Relaxed point defects in CsGaSi2Sb4Se12 (P-42c)

Each is one defect in a periodic cell, named by the atoms that it adds and removes. Nearby atoms may have rearranged, and its site needn't be the most stable one. Unless it was free, the lattice is the bulk crystal's, which may come from another functional.

One Se vacancy (Cs4Ga4Sb16Se47Si8, charge +2), loosely relaxed in r2SCAN+rVV10:
79
Lattice="0 10.6888 -10.273 10.6888 0 -10.273 -10.6888 0 -10.273" pbc="T T T"
Se 1.708 9.649 -27.242
Sb 2.356 7.903 -25.495
Se 4.249 9.464 -24.635
Se -1.064 9.088 -24.418
Si 5.291 8.06 -23.153
Cs -0.032 5.462 -23.093
Si -5.355 8.053 -23.043
Se 3.858 6.628 -22.108
Se 1.094 9.083 -21.99
Se 6.384 9.404 -21.652
Se -4.275 9.434 -21.587
Sb -2.359 7.868 -20.733
Ga -0.408 0.241 -20.381
Sb 2.86 8.272 -20.332
Sb -7.302 7.996 -19.658
Se 1.275 6.352 -19.529
Se -1.407 4.418 -19.427
Se 9.353 9.127 -19.252
Se 4.03 3.744 -19.13
Se 6.577 6.751 -19.095
Se -1.6 9.683 -19.118
Se -4.016 7.043 -18.874
Si 2.654 5.251 -18.08
Si -2.662 5.507 -17.855
Cs 5.179 10.591 -17.944
Se -1.647 1.043 -17.078
Se -6.657 6.734 -16.999
Se 4.038 6.712 -16.984
Se 6.618 3.871 -16.914
Se -4.068 4.041 -16.829
Se 1.253 4.141 -16.66
Se 1.554 9.547 -16.723
Se 9.344 6.424 -16.523
Se -1.192 6.497 -16.415
Sb 2.918 2.394 -15.69
Sb 7.733 8.29 -15.681
Ga -0.019 0.002 -15.61
Sb -2.682 8.419 -15.443
Sb -2.298 2.82 -15.32
Sb 2.392 7.685 -15.187
Ga 0.072 10.676 -15.173
Sb 8.27 2.974 -15.097
Se -4.213 1.271 -14.443
Se 4.195 9.355 -14.265
Se 6.371 1.401 -14.23
Se 1.053 1.575 -14.133
Se -6.73 4.097 -13.988
Se -3.937 6.678 -13.953
Se 3.751 4.123 -13.902
Se 6.792 6.662 -13.845
Se -0.869 8.996 -13.698
Si -5.193 2.74 -12.987
Cs 0.02 5.129 -12.911
Si 5.231 2.78 -12.809
Se -3.728 4.123 -11.922
Se -1.071 1.614 -11.739
Se 6.59 4.234 -11.677
Se 9.279 1.758 -11.557
Se 3.796 6.749 -11.603
Se -6.21 1.333 -11.511
Se 4.211 1.306 -11.398
Sb -8.203 2.788 -10.745
Sb -2.54 7.605 -10.725
Sb 2.343 2.862 -10.474
Ga 0.013 0.02 -10.296
Sb -2.86 2.434 -10.115
Sb 7.517 2.629 -9.856
Se -8.851 0.578 -9.524
Se -1.261 4.294 -9.183
Se 1.337 6.409 -9.133
Se 1.61 1.057 -8.837
Se 4.027 3.767 -8.674
Si 2.585 5.18 -7.653
Si -2.696 5.332 -7.737
Cs -5.067 0.215 -7.582
Se -1.531 1.102 -6.333
Se 1.223 4.194 -6.147
Sb 2.857 2.325 -5.288
Se 1.133 1.647 -3.516

One Se vacancy (Cs4Ga4Sb16Se47Si8, charge -2), relaxed in r2SCAN+rVV10:
79
Lattice="0 10.6888 -10.273 10.6888 0 -10.273 -10.6888 0 -10.273" pbc="T T T"
Se 1.543 9.528 -27.084
Sb 2.423 7.792 -25.438
Se 4.355 9.368 -24.584
Se -1.081 9.03 -24.314
Cs -0.053 5.324 -23.122
Se 3.946 6.643 -21.982
Se 1.175 9.089 -21.957
Se -4.191 9.363 -21.718
Se 6.484 9.416 -21.6
Sb -2.358 7.787 -20.812
Sb 2.244 2.948 -20.674
Ga -10.452 10.449 -20.358
Sb 2.929 8.33 -20.256
Se -1.235 4.29 -19.384
Se 1.331 6.463 -19.378
Se -1.573 9.584 -19.156
Se 4.087 3.938 -19.074
Se 6.645 6.732 -19.103
Se -4.006 6.83 -19.013
Se 8.982 9.654 -19
Se 1.515 1.335 -18.885
Cs -5.812 10.323 -18.403
Si -2.651 5.356 -17.943
Si 2.759 5.38 -17.937
Se -6.661 6.917 -17.035
Se 6.629 3.798 -16.937
Se -4.105 3.927 -16.902
Se 4.152 6.838 -16.879
Se 1.7 9.529 -16.754
Se -1.653 1.191 -16.713
Se 9.392 6.361 -16.565
Se 1.407 4.316 -16.437
Se -1.256 6.374 -16.436
Sb 2.996 2.357 -15.676
Sb 7.816 8.273 -15.71
Sb -2.761 8.322 -15.522
Ga 0.003 0.028 -15.377
Ga 0.085 10.664 -15.37
Sb 8.308 2.86 -15.153
Sb -2.521 2.935 -15.063
Sb 2.451 7.731 -15.059
Se -4.451 1.316 -14.332
Se 6.428 1.302 -14.238
Se 4.313 9.311 -14.19
Se 1.195 1.605 -14.009
Se 6.903 6.583 -13.97
Se 3.897 4.057 -13.86
Se -6.882 4.161 -13.943
Se -0.875 8.994 -13.882
Se -3.776 6.626 -13.794
Si -5.544 2.67 -12.836
Si 5.39 2.722 -12.768
Cs 0.11 5.318 -12.811
Si 5.392 7.831 -12.785
Si -5.276 8.023 -12.788
Se -1.152 1.586 -11.732
Se -4.05 3.981 -11.711
Se 6.888 4.058 -11.682
Se 4.158 6.396 -11.701
Se 9.781 1.47 -11.576
Se -6.67 1.273 -11.431
Se 4.315 1.334 -11.292
Sb 1.964 8.553 -10.924
Sb 2.379 2.93 -10.562
Sb -2.275 7.855 -10.431
Ga 0.016 0.014 -10.301
Sb -2.967 2.265 -10.04
Sb 7.965 2.312 -10.019
Se 1.083 6.538 -9.407
Se -1.341 4.146 -9.231
Se 1.608 1.145 -8.878
Se 3.979 4.045 -8.838
Si 2.562 5.587 -7.919
Cs 5.372 0.01 -7.663
Si -2.682 5.27 -7.746
Se -1.638 0.987 -6.468
Se 1.268 4.447 -6.366
Sb 2.876 2.559 -5.538
Se 1.127 1.746 -3.841

One Se vacancy (Cs4Ga4Sb16Se47Si8, charge +1, atomic moments summing to 0.5 μB), loosely relaxed in r2SCAN+rVV10:
79
Lattice="0 10.6888 -10.273 10.6888 0 -10.273 -10.6888 0 -10.273" pbc="T T T"
Se 1.681 9.52 -27.193
Ga -0.012 10.645 -25.89
Sb 2.389 7.828 -25.401
Se 4.287 9.452 -24.602
Se -1.136 9.109 -24.408
Cs -0.081 5.438 -23.125
Si 5.339 8.088 -23.105
Se 3.911 6.649 -22.063
Se 1.1 9.073 -22.006
Se -4.351 9.366 -21.629
Se 6.437 9.449 -21.617
Sb -2.438 7.816 -20.737
Sb 2.855 8.294 -20.323
Ga -0.344 0.351 -20.233
Sb -7.536 8.129 -20.101
Se 1.773 0.902 -19.478
Se 1.265 6.378 -19.524
Se -1.404 4.398 -19.414
Se 9.476 9.126 -19.224
Se -1.628 9.653 -19.163
Se 4.065 3.839 -19.149
Se 6.615 6.779 -19.107
Se -4.07 6.98 -18.863
Si 2.668 5.293 -18.08
Cs 5.208 10.63 -17.952
Si -7.995 5.285 -17.871
Si -2.668 5.496 -17.85
Se -1.671 1.032 -17.05
Se 6.626 3.84 -16.963
Se 4.043 6.766 -16.997
Se -4.052 4.036 -16.779
Se -6.593 6.703 -16.757
Se 1.54 9.579 -16.756
Se 1.285 4.182 -16.646
Se 9.353 6.41 -16.539
Se -1.195 6.486 -16.408
Sb 2.908 2.345 -15.75
Sb 7.731 8.289 -15.729
Sb -2.697 8.399 -15.442
Sb -2.304 2.803 -15.279
Sb 2.384 7.729 -15.207
Sb 8.271 2.954 -15.136
Se -4.222 1.259 -14.391
Se 6.396 1.359 -14.258
Se 4.22 9.374 -14.338
Se 1.063 1.554 -14.164
Se 3.778 4.051 -13.965
Se -6.725 4.082 -13.929
Se 6.781 6.635 -13.932
Se -3.871 6.689 -13.862
Se -0.885 9.026 -13.72
Si -5.236 2.689 -12.922
Cs 0.044 5.147 -12.929
Si 5.3 7.999 -12.864
Si 5.26 2.743 -12.835
Se -3.778 4.086 -11.862
Se 6.64 4.221 -11.752
Se 3.769 6.623 -11.847
Se -1.078 1.618 -11.743
Se 9.249 1.667 -11.54
Se -6.303 1.313 -11.444
Se 4.243 1.329 -11.365
Sb -8.229 2.899 -10.716
Sb -2.466 7.671 -10.7
Sb 2.389 2.92 -10.433
Ga 0.01 0.007 -10.321
Sb -2.853 2.4 -10.083
Sb 7.505 2.638 -9.883
Se -1.259 4.284 -9.206
Se 1.38 6.374 -9.118
Se 1.602 1.074 -8.859
Se 4.074 3.789 -8.628
Si -2.683 5.323 -7.756
Cs -5.191 0.002 -7.621
Se -1.557 1.076 -6.372
Se 1.257 4.229 -6.162
Sb 2.859 2.366 -5.282
Ga 0.06 0.006 -4.929
Se 1.105 1.662 -3.535

One Se vacancy (Cs4Ga4Sb16Se47Si8, charge -1, atomic moments summing to 0.5 μB), loosely relaxed in r2SCAN+rVV10:
79
Lattice="0 10.6888 -10.273 10.6888 0 -10.273 -10.6888 0 -10.273" pbc="T T T"
Se 1.587 9.544 -27.054
Ga 0.006 10.687 -25.639
Sb 2.461 7.772 -25.448
Se 4.364 9.374 -24.596
Se -1.075 9.017 -24.265
Cs -0.006 5.34 -23.126
Si -5.38 7.982 -22.98
Se 3.963 6.646 -21.997
Se 1.203 9.111 -21.944
Se -4.203 9.469 -21.665
Se 6.506 9.413 -21.619
Sb -2.372 7.821 -20.845
Sb 2.284 2.929 -20.684
Ga -10.367 10.426 -20.375
Sb 2.954 8.325 -20.258
Se -1.182 4.263 -19.409
Se 1.355 6.45 -19.392
Se 4.109 3.923 -19.068
Se -1.548 9.547 -19.143
Se -3.979 6.807 -19.035
Se 6.619 6.791 -19.047
Se 9.086 9.591 -19.047
Se 1.709 1.168 -18.943
Cs -5.529 10.467 -18.157
Si -2.618 5.331 -17.98
Si 7.952 5.296 -17.961
Si 2.77 5.365 -17.944
Se -6.638 6.971 -17.097
Se -4.087 3.882 -16.984
Se 6.574 3.834 -16.867
Se 4.134 6.831 -16.848
Se 1.678 9.539 -16.806
Se -1.65 1.113 -16.744
Se 1.406 4.288 -16.454
Se 9.328 6.364 -16.472
Se -1.246 6.339 -16.444
Sb 2.998 2.394 -15.587
Sb -2.763 8.295 -15.578
Sb 7.775 8.298 -15.627
Sb -2.534 2.878 -15.131
Sb 8.3 2.869 -15.145
Sb 2.363 7.721 -15.115
Se -4.48 1.288 -14.391
Se 6.436 1.286 -14.236
Se 4.119 9.363 -14.111
Se 1.14 1.622 -13.987
Se -6.87 4.157 -13.968
Se 6.759 6.658 -13.882
Se -0.924 9.064 -13.945
Se 3.913 4.069 -13.771
Se -3.783 6.621 -13.84
Si -5.518 2.671 -12.88
Cs -0.097 5.149 -12.84
Si -5.265 8.024 -12.808
Si 5.419 2.691 -12.74
Se -4.008 3.986 -11.773
Se -1.161 1.586 -11.686
Se 6.959 4.019 -11.698
Se 9.888 1.46 -11.569
Se 4.098 6.606 -11.484
Se -6.616 1.3 -11.425
Se 4.333 1.315 -11.267
Sb 1.711 8.305 -11.2
Sb 2.381 2.909 -10.57
Sb -2.318 7.806 -10.439
Ga 0.026 0.012 -10.271
Sb -2.993 2.303 -10.032
Sb 8.028 2.278 -10.022
Se 1.042 6.526 -9.337
Se -1.394 4.181 -9.176
Se 1.608 1.162 -8.855
Se 4.001 4.041 -8.876
Si 2.61 5.587 -7.939
Cs 5.378 0.003 -7.677
Se -1.692 1.033 -6.529
Se 1.291 4.482 -6.395
Sb 2.885 2.574 -5.581
Ga 0.051 0.018 -5.184
Se 1.114 1.765 -3.908

One Ga vacancy (Cs4Ga3Sb16Se48Si8, charge -3), relaxed in r2SCAN+rVV10:
79
Lattice="0 10.6888 -10.273 10.6888 0 -10.273 -10.6888 0 -10.273" pbc="T T T"
Se 1.529 9.314 -27.206
Ga -0.008 10.686 -25.919
Sb 2.358 7.721 -25.404
Se 4.245 9.362 -24.577
Se -1.238 9.169 -24.515
Si -5.222 7.953 -23.133
Cs -0.043 5.192 -23.041
Se 1.07 9.079 -22.059
Se 3.909 6.609 -22.033
Se -4.177 9.402 -21.687
Se 6.421 9.378 -21.604
Sb -2.365 7.785 -20.781
Sb 2.302 2.765 -20.538
Sb -7.845 8.368 -20.421
Sb 2.886 8.365 -20.384
Se -1.348 4.337 -19.51
Se 1.271 6.56 -19.432
Se -1.592 9.626 -19.155
Se 4.106 4.137 -19.144
Se 6.597 6.543 -19.131
Se -4.077 6.858 -19.031
Se 1.929 1.084 -18.761
Se 8.766 9.625 -18.782
Si -2.685 5.373 -17.994
Si 2.714 5.496 -18.003
Cs -5.328 10.616 -18.005
Se -1.544 1.371 -16.932
Se 6.606 3.739 -16.871
Se 4.102 6.927 -16.889
Se -4.079 3.978 -16.84
Se -6.617 6.694 -16.83
Se 1.618 9.579 -16.688
Se 1.326 4.403 -16.558
Se 9.364 6.281 -16.539
Se -1.294 6.464 -16.535
Sb 2.933 2.431 -15.96
Sb 7.756 8.249 -15.941
Sb -2.882 8.341 -15.639
Ga 0.032 10.671 -15.234
Sb -2.363 2.969 -15.13
Sb 8.233 2.859 -14.958
Sb 2.467 7.823 -15.02
Se -4.25 1.33 -14.294
Se 6.261 1.302 -14.283
Se 1.24 1.509 -14.259
Se 4.405 9.398 -14.293
Se 3.734 4.076 -13.96
Se 6.923 6.613 -13.957
Se -6.794 4.055 -13.912
Se -3.882 6.634 -13.923
Se -1.105 8.993 -13.921
Si 5.184 2.741 -12.856
Si -5.361 2.676 -12.801
Cs 0.09 5.521 -12.754
Si -5.319 8.016 -12.82
Se -1.066 1.624 -11.79
Se 9.534 1.671 -11.836
Se 4.037 6.591 -11.756
Se -3.901 4.086 -11.747
Se 6.578 4.12 -11.726
Se 1.116 9.136 -11.684
Se 4.152 1.283 -11.413
Se -6.408 1.309 -11.313
Sb 2.354 2.911 -10.503
Ga -0.002 0.005 -10.346
Sb -2.296 7.926 -10.264
Sb 7.838 2.33 -10.201
Sb -2.877 2.326 -10.101
Se 1.338 6.337 -9.226
Se -1.26 4.121 -9.142
Se 1.586 1.068 -8.88
Se 4.067 3.825 -8.75
Cs 5.339 0.077 -7.737
Si -2.709 5.178 -7.71
Si 2.673 5.302 -7.709
Se -1.586 1.104 -6.352
Se 1.292 4.199 -6.247
Sb 2.921 2.346 -5.366
Se 1.223 1.594 -3.623

One Ga vacancy (Cs4Ga3Sb16Se48Si8, charge -2, atomic moments summing to 0.6 μB), loosely relaxed in r2SCAN+rVV10:
79
Lattice="0 10.6888 -10.273 10.6888 0 -10.273 -10.6888 0 -10.273" pbc="T T T"
Se 1.777 9.677 -27.152
Sb 2.405 7.887 -25.427
Se -1.191 9.134 -24.617
Se 4.37 9.378 -24.542
Cs -0.03 5.468 -23.11
Se 3.942 6.593 -22.046
Se 1.08 9.045 -21.993
Se -4.304 9.432 -21.66
Se 6.472 9.34 -21.529
Sb 2.349 2.833 -20.89
Sb -2.436 7.84 -20.81
Ga -0.009 10.664 -20.561
Sb 2.901 8.287 -20.346
Sb -7.816 8.38 -20.246
Se -1.332 4.4 -19.587
Se 1.425 0.996 -19.472
Se 1.331 6.388 -19.501
Se 4.057 3.788 -19.09
Se 6.578 6.475 -19.103
Se -1.632 9.613 -19.125
Se -4.098 6.891 -19.025
Se 8.763 9.545 -18.644
Si 2.734 5.302 -18.044
Si -2.683 5.393 -18.044
Si -8.046 5.362 -17.921
Se -1.445 1.405 -16.983
Se -4.064 3.936 -16.961
Se 4.121 6.773 -16.975
Se 6.596 3.644 -16.847
Se -6.605 6.762 -16.826
Se 1.615 9.507 -16.833
Se 1.31 4.267 -16.589
Se -1.259 6.419 -16.565
Se 9.315 6.239 -16.526
Sb 7.755 8.27 -16.046
Sb 2.92 2.415 -15.686
Ga 0.016 0.087 -15.599
Sb -2.736 8.328 -15.555
Ga 0.129 10.621 -15.281
Sb -2.365 2.985 -15.206
Sb 2.455 7.728 -15.188
Sb 8.283 2.844 -14.815
Se -4.214 1.293 -14.403
Se 4.306 9.379 -14.384
Se 6.267 1.316 -14.164
Se 1.107 1.61 -14.066
Se -6.707 4.068 -13.978
Se 3.74 4.114 -13.872
Se -3.775 6.621 -13.853
Se 6.862 6.668 -13.901
Se -0.888 8.93 -13.873
Si -5.289 2.65 -12.898
Si 5.375 7.997 -12.886
Si 5.184 2.75 -12.761
Cs -0.005 5.35 -12.763
Si -5.243 7.994 -12.779
Se 9.549 1.901 -12.089
Se -3.83 4.026 -11.804
Se 3.814 6.708 -11.796
Se -1.124 1.529 -11.742
Se 6.532 4.174 -11.65
Se -6.372 1.279 -11.443
Se 4.102 1.3 -11.358
Se 1.053 9.537 -11.225
Sb 2.291 2.921 -10.45
Sb 7.909 2.384 -10.277
Sb -2.302 7.844 -10.172
Sb -2.923 2.278 -10.071
Se -1.277 4.04 -9.096
Se 1.276 6.449 -9.106
Se 1.566 1.072 -8.83
Se 4.007 3.886 -8.726
Cs 5.307 0.119 -7.792
Si -2.747 5.079 -7.668
Cs -5.289 0.004 -7.646
Se -1.611 1.055 -6.23
Se 1.289 4.257 -6.17
Sb 2.971 2.386 -5.433
Se 1.344 1.52 -3.675

One Si vacancy (Cs4Ga4Sb16Se48Si7, charge -4), loosely relaxed in r2SCAN+rVV10:
79
Lattice="0 10.6888 -10.273 10.6888 0 -10.273 -10.6888 0 -10.273" pbc="T T T"
Se 1.586 9.534 -27.091
Ga -0.014 10.658 -25.639
Sb 2.387 7.779 -25.435
Se 4.223 9.406 -24.543
Se -1.083 9.005 -24.242
Cs 0.124 5.159 -23.16
Si 5.231 7.995 -23.047
Si -5.257 8.089 -22.97
Se 3.743 6.627 -22.009
Se 1.253 9.472 -22.043
Se 6.364 9.37 -21.615
Se -4.168 9.36 -21.461
Sb -1.93 7.778 -20.772
Sb 2.678 3.023 -20.532
Sb -7.783 8.331 -20.296
Sb 2.497 8.15 -20.169
Se 0.705 6.404 -19.838
Se -1.186 3.97 -19.269
Se 6.633 6.784 -19.184
Se 9.117 9.545 -19.23
Se -1.534 9.732 -19.159
Se 1.613 1.084 -19.138
Se -3.74 6.727 -19.136
Se 4.416 3.478 -18.839
Si -7.986 5.367 -17.995
Cs 5.248 10.535 -17.967
Si -2.539 5.23 -17.932
Si 7.968 5.409 -17.949
Se 4.322 7.132 -17.195
Se -4.046 3.876 -16.874
Se -6.592 6.832 -16.941
Se -1.717 0.958 -16.789
Se 1.608 9.514 -16.815
Se 6.577 4.1 -16.701
Se 9.367 6.541 -16.551
Se 1.379 4.616 -16.537
Se -1.289 6.345 -16.359
Sb 2.729 2.672 -15.869
Sb -2.978 8.221 -15.674
Sb 7.687 8.316 -15.572
Ga -0.048 10.602 -15.482
Sb 2.694 7.573 -15.402
Sb -2.36 2.82 -15.137
Sb 8.3 2.928 -15.128
Se -4.293 1.239 -14.36
Se 6.392 1.344 -14.301
Se 4.326 9.392 -14.169
Se 1.037 1.667 -14.071
Se -6.835 3.998 -13.984
Se -1.203 9.052 -14.023
Se 3.872 4.109 -13.877
Se -3.997 6.609 -13.867
Se 6.876 6.644 -13.748
Cs 0.22 5.337 -13.024
Si -5.423 2.566 -12.882
Si 5.319 2.726 -12.829
Se -4.013 4.03 -11.834
Se 9.541 1.603 -11.71
Se -1.165 1.811 -11.662
Se 6.805 4.056 -11.691
Se 3.963 6.631 -11.663
Se 1.175 9.094 -11.738
Se -6.551 1.173 -11.528
Se 4.252 1.316 -11.376
Sb -2.365 7.774 -10.625
Sb 2.418 2.972 -10.545
Ga -10.635 0.025 -10.329
Ga 0.01 0.202 -10.321
Sb 7.77 2.297 -9.989
Sb -3.076 2.411 -10.006
Se 1.295 6.408 -9.185
Se -1.403 4.229 -9.112
Se 1.592 1.284 -8.831
Se 4.108 3.926 -8.769
Cs -5.456 0.035 -7.687
Se -1.703 1.124 -6.543
Se 1.308 4.308 -6.255
Sb 2.851 2.331 -5.445
Se 1.043 1.578 -3.81

One Si vacancy (Cs4Ga4Sb16Se48Si7, charge -3, atomic moments summing to 0.6 μB), loosely relaxed in r2SCAN+rVV10:
79
Lattice="0 10.6888 -10.273 10.6888 0 -10.273 -10.6888 0 -10.273" pbc="T T T"
Se 1.628 9.574 -27.06
Sb -2.855 8.364 -25.81
Sb 2.419 7.789 -25.421
Se 4.288 9.395 -24.553
Se -0.965 9.026 -24.189
Cs 0.163 5.096 -23.177
Si -5.259 8.073 -23.055
Si 5.269 7.982 -23.042
Se 1.351 9.607 -22.057
Se 3.739 6.632 -22.036
Se -4.212 9.385 -21.558
Se 6.342 9.362 -21.567
Sb -1.967 7.808 -20.846
Sb 2.712 2.992 -20.533
Sb -7.776 8.33 -20.329
Sb 2.484 8.172 -20.228
Se 0.663 6.45 -19.944
Se -1.156 3.983 -19.288
Se -3.732 6.753 -19.164
Se 9.102 9.571 -19.162
Se -1.557 9.767 -19.24
Se 1.644 1.065 -19.134
Se 4.52 3.378 -18.869
Se 6.501 6.917 -18.873
Si -2.515 5.253 -17.973
Si -7.982 5.393 -18.006
Cs 5.218 10.473 -17.975
Cs -5.396 10.626 -17.988
Si 7.888 5.423 -17.825
Se 3.736 6.483 -17.079
Se -4.029 3.907 -16.909
Se -6.584 6.849 -16.948
Se 1.58 9.497 -16.874
Se -1.667 0.998 -16.757
Se 6.566 4.039 -16.6
Se 1.59 4.557 -16.623
Se 9.406 6.496 -16.494
Se -1.238 6.346 -16.41
Sb 2.897 2.573 -15.79
Sb -2.937 8.194 -15.679
Ga -0.05 10.612 -15.509
Ga 0.041 0.022 -15.34
Sb 2.477 7.673 -15.259
Sb -2.387 2.857 -15.138
Sb 8.338 2.873 -15.088
Se -4.315 1.259 -14.398
Se 4.364 9.331 -14.382
Se 6.431 1.298 -14.241
Se 1.059 1.784 -14.089
Se -6.853 4.02 -14.031
Se -1.178 9.057 -14.036
Se 3.934 4.093 -13.855
Se -3.932 6.602 -13.841
Se 6.909 6.655 -13.798
Si -5.462 2.579 -12.926
Cs 0.108 5.366 -12.931
Si 5.372 2.709 -12.787
Se -4.066 4.037 -11.855
Se 3.932 6.65 -11.759
Se 9.557 1.577 -11.7
Se -1.173 1.898 -11.665
Se 6.858 4.067 -11.695
Se 1.135 9.078 -11.727
Se -6.585 1.155 -11.598
Se 4.293 1.332 -11.32
Sb 2.438 3.002 -10.543
Sb -2.484 7.739 -10.436
Ga -10.642 0.011 -10.301
Ga 0.004 0.273 -10.346
Sb 7.795 2.298 -9.985
Sb -3.143 2.434 -10.016
Se 1.298 6.433 -9.196
Se -1.549 4.325 -9.109
Se 1.549 1.36 -8.815
Se 4.124 3.966 -8.783
Se -1.715 1.109 -6.563
Se 1.298 4.329 -6.284
Sb 2.843 2.353 -5.498
Se 1.066 1.559 -3.844

One Sb vacancy (Cs4Ga4Sb15Se48Si8, charge -3), relaxed in r2SCAN+rVV10:
79
Lattice="0 10.6888 -10.273 10.6888 0 -10.273 -10.6888 0 -10.273" pbc="T T T"
Se 1.598 9.551 -27.044
Ga -0.003 10.606 -25.576
Sb 2.516 7.84 -25.326
Se 4.479 9.433 -24.746
Se -1.161 8.956 -24.277
Si -5.279 8.051 -23.113
Cs 0.196 5.442 -23.008
Se 3.848 6.809 -22.16
Se 6.542 9.395 -21.796
Se 0.634 8.918 -21.726
Se -4.162 9.415 -21.682
Sb -2.023 7.971 -20.847
Sb 2.398 3.053 -20.668
Ga -0.009 0.034 -20.548
Sb -7.775 8.318 -20.294
Se -1.256 4.171 -19.467
Se 1.411 6.043 -19.53
Se 9.042 9.603 -19.152
Se 1.583 1.135 -19.135
Se -3.938 6.82 -19.067
Se 6.569 6.772 -19.128
Se -1.797 9.818 -19.081
Se 4.113 3.669 -18.817
Cs 4.898 10.109 -18.422
Si -7.993 5.368 -17.97
Si -2.61 5.351 -18.042
Si 7.988 5.396 -17.993
Cs -5.348 10.667 -18.007
Si 2.62 5.189 -17.93
Se -4.009 3.906 -16.929
Se -6.596 6.825 -16.918
Se 1.571 9.501 -16.888
Se 6.649 3.957 -16.822
Se 4.013 6.67 -16.826
Se -1.59 1.083 -16.714
Se -1.159 6.388 -16.595
Se 9.379 6.51 -16.582
Se 1.295 4.096 -16.372
Sb -2.789 8.258 -15.794
Sb 7.721 8.336 -15.736
Sb 2.898 2.248 -15.529
Sb 2.375 7.788 -15.159
Sb -2.416 2.908 -15.132
Sb 8.366 2.995 -15.091
Se 6.504 1.35 -14.275
Se -4.365 1.379 -14.309
Se 4.28 9.399 -14.324
Se -1.066 9.092 -14.08
Se -3.772 6.632 -14.016
Se 6.791 6.632 -13.952
Se 3.892 4.019 -13.874
Se -6.9 4.132 -13.896
Se 1.155 1.439 -13.835
Cs -0.049 5.336 -12.865
Si -5.311 7.955 -12.917
Si -5.435 2.749 -12.814
Si 5.377 2.684 -12.796
Se 3.928 6.661 -11.768
Se 9.543 1.616 -11.689
Se -1.226 1.748 -11.701
Se 6.774 4.09 -11.683
Se -4.025 4.183 -11.741
Se 1.111 9.078 -11.668
Se -6.447 1.334 -11.364
Se 4.269 1.272 -11.38
Sb 2.416 2.937 -10.559
Sb -2.384 7.794 -10.55
Ga -0.107 0.097 -10.284
Sb 7.751 2.35 -9.978
Sb -3.014 2.473 -10.048
Se -1.343 4.295 -9.175
Se 1.315 6.42 -9.195
Se 1.56 1.207 -8.916
Se 4.078 3.909 -8.774
Se -1.54 1.261 -6.518
Se 1.304 4.297 -6.246
Sb 2.943 2.408 -5.407
Ga 0.05 0.025 -5.174
Se 1.189 1.582 -3.739

One Sb vacancy (Cs4Ga4Sb15Se48Si8, charge -2, atomic moments summing to 0.6 μB), loosely relaxed in r2SCAN+rVV10:
79
Lattice="0 10.6888 -10.273 10.6888 0 -10.273 -10.6888 0 -10.273" pbc="T T T"
Se 1.584 9.529 -27.012
Sb 2.501 7.83 -25.293
Se 4.449 9.421 -24.686
Se -1.136 9.174 -24.154
Cs 0.14 5.308 -22.996
Se 0.856 8.933 -22.228
Se 3.839 6.876 -22.013
Se 6.577 9.448 -21.758
Se -4.302 9.382 -21.626
Sb -2.386 7.775 -20.796
Ga -0.051 10.607 -20.783
Sb 2.397 3.002 -20.672
Ga 0.028 0.034 -20.487
Sb -7.781 8.282 -20.265
Se 1.35 6.217 -19.575
Se -1.296 4.234 -19.454
Se -1.644 9.635 -19.219
Se 1.63 1.125 -19.074
Se 6.633 6.823 -19.055
Se 9.092 9.592 -19.099
Se -4.059 6.817 -19.018
Se 4.097 3.791 -18.888
Cs 4.946 10.191 -18.372
Si -2.652 5.343 -17.991
Si 2.613 5.341 -18.031
Cs -5.321 10.664 -17.967
Si 8.035 5.416 -17.948
Se -4.072 3.933 -16.89
Se -6.641 6.767 -16.896
Se 4.054 6.761 -16.898
Se 1.56 9.498 -16.914
Se 6.67 3.959 -16.841
Se -1.627 1.114 -16.724
Se -1.233 6.441 -16.589
Se 9.429 6.49 -16.475
Se 1.315 4.261 -16.438
Sb -2.85 8.287 -15.691
Sb 2.906 2.385 -15.64
Sb 7.774 8.332 -15.637
Ga 0.042 10.682 -15.473
Ga 0.033 0.029 -15.336
Sb 8.387 2.918 -15.153
Sb 2.38 7.778 -15.205
Sb -2.444 2.925 -15.108
Se 6.502 1.313 -14.313
Se -4.366 1.363 -14.281
Se 4.252 9.398 -14.311
Se -1.039 9.068 -14.059
Se 1.127 1.645 -13.933
Se -6.884 4.128 -13.853
Se 3.947 4.066 -13.921
Se -3.791 6.639 -13.922
Se 6.8 6.641 -13.895
Si 5.397 2.682 -12.853
Cs -0.018 5.414 -12.86
Si -5.424 2.733 -12.777
Si -5.321 7.986 -12.819
Si 5.319 8.018 -12.837
Se 3.873 6.607 -11.764
Se -1.17 1.72 -11.717
Se -3.996 4.146 -11.689
Se 6.812 4.064 -11.728
Se 9.594 1.627 -11.634
Se 1.146 9.114 -11.64
Se 4.282 1.27 -11.452
Se -6.461 1.316 -11.338
Sb 2.399 2.86 -10.596
Sb -2.349 7.824 -10.529
Sb 7.758 2.349 -9.981
Sb -2.932 2.444 -10.007
Se -1.3 4.322 -9.159
Se 1.294 6.39 -9.178
Se 1.627 0.944 -9.088
Se 4.024 3.819 -8.762
Si 2.659 5.31 -7.689
Se -1.561 1.163 -6.584
Se 1.283 4.222 -6.232
Sb 2.953 2.394 -5.36
Se 1.16 1.548 -3.744
